Relaxed structures from a DFT study of the aqueous oxidation of the Si-H bond of Si(OSiH3)3-H (a cluster model of silicon's native oxide) by peracetic acid; 3 further explicit waters, multistep oxidation

They can include metastable forms and fragments. Learned potentials proposed many of the starting structures.

The reactants' complex (2 C, 20 H, 9 O and 4 Si atoms, singlet), relaxed in B3LYP-D4 in a continuum of water:
35
pbc="F F F"
Si -2.609 0.443 -0.015
O -1.02 0.853 0.174
Si 0.045 1.912 0.791
O 1.535 1.492 0.258
Si 3.017 1.065 0.883
O 0.038 1.857 2.413
Si -0.442 1.158 3.828
H -0.261 3.273 0.34
O 1.545 -1.854 -1.817
O 1.432 -1.749 -0.396
C 0.203 -2.067 0.065
C 0.19 -2.073 1.562
O -0.736 -2.34 -0.654
O -1.312 -1.865 -3.355
O -0.865 0.805 -3.731
O 1.544 0.652 -2.495
H -2.943 -0.656 0.916
H -3.454 1.624 0.29
H -2.829 0.02 -1.414
H 3.806 0.49 -0.226
H 2.843 0.077 1.97
H 3.685 2.277 1.412
H 0.63 0.262 4.317
H -0.69 2.235 4.813
H -1.683 0.381 3.599
H 1.552 -0.872 -2.098
H 0.357 -3.11 1.895
H -0.798 -1.75 1.914
H 0.982 -1.439 1.98
H -1.023 -2.049 -2.434
H -2.247 -2.119 -3.377
H -1.116 -0.145 -3.601
H -1.547 1.314 -3.268
H 0.657 0.807 -2.912
H 1.51 1.093 -1.626

The products' complex (2 C, 20 H, 9 O and 4 Si atoms, singlet), relaxed in B3LYP-D4 in a continuum of water:
35
pbc="F F F"
Si -1.948 1.726 -0.275
O -0.963 0.916 0.791
Si 0.623 0.715 1.148
O 1.102 1.928 2.107
Si 0.823 3.358 2.871
O 1.442 0.746 -0.25
Si 2.887 0.579 -1.025
H 0.948 -1.518 1.464
O 0.854 -0.662 1.964
O 0.755 -2.009 -1.964
C -0.192 -1.315 -2.34
C -0.122 -0.431 -3.55
O -1.346 -1.265 -1.71
O -1.703 -2.793 0.352
O 1.05 -2.923 0.566
O -2.488 -1.006 2.292
H -3.195 0.946 -0.413
H -2.253 3.062 0.289
H -1.271 1.884 -1.579
H 1.581 4.431 2.186
H -0.626 3.671 2.84
H 1.282 3.24 4.274
H 2.646 0.691 -2.479
H 3.49 -0.736 -0.703
H 3.804 1.659 -0.586
H 1.014 -2.657 -0.388
H -0.053 0.614 -3.209
H 0.761 -0.673 -4.154
H -1.04 -0.525 -4.147
H -2.035 -2.208 1.076
H -1.408 -1.877 -0.892
H -0.802 -3.056 0.629
H 1.823 -3.497 0.669
H -2.015 -0.251 1.889
H -3.425 -0.761 2.256

An intermediate (2 C, 20 H, 9 O and 4 Si atoms, singlet), relaxed in B3LYP-D4 in a continuum of water:
35
pbc="F F F"
Si -0.802 2.002 -0.544
O -0.408 0.434 -0.28
Si 0.763 -0.381 0.581
O 1.003 0.953 1.735
Si 2.327 1.881 2.016
O 2.284 -0.199 -0.074
Si 3.106 -0.108 -1.486
H 0.5 -1.312 1.71
O 0.401 -1.937 -0.325
O 0.449 -1.771 -1.761
C -0.755 -1.756 -2.337
C -0.645 -1.485 -3.808
O -1.805 -1.929 -1.738
O -1.15 1.065 3.28
O -2.42 -2.159 0.91
O -3.045 -0.037 2.087
H -1.701 2.041 -1.723
H -1.516 2.588 0.617
H 0.4 2.824 -0.832
H 3.486 1.074 2.477
H 2.741 2.657 0.82
H 1.971 2.841 3.093
H 4.366 0.633 -1.228
H 2.323 0.62 -2.514
H 3.453 -1.457 -2
H -2.066 -2.048 -0.01
H -0.946 -0.438 -3.976
H 0.379 -1.625 -4.176
H -1.345 -2.136 -4.35
H -0.953 0.588 4.101
H -0.306 1.045 2.741
H -2.749 -0.904 1.564
H -1.703 -2.585 1.406
H -3.416 0.597 1.448
H -2.22 0.421 2.575
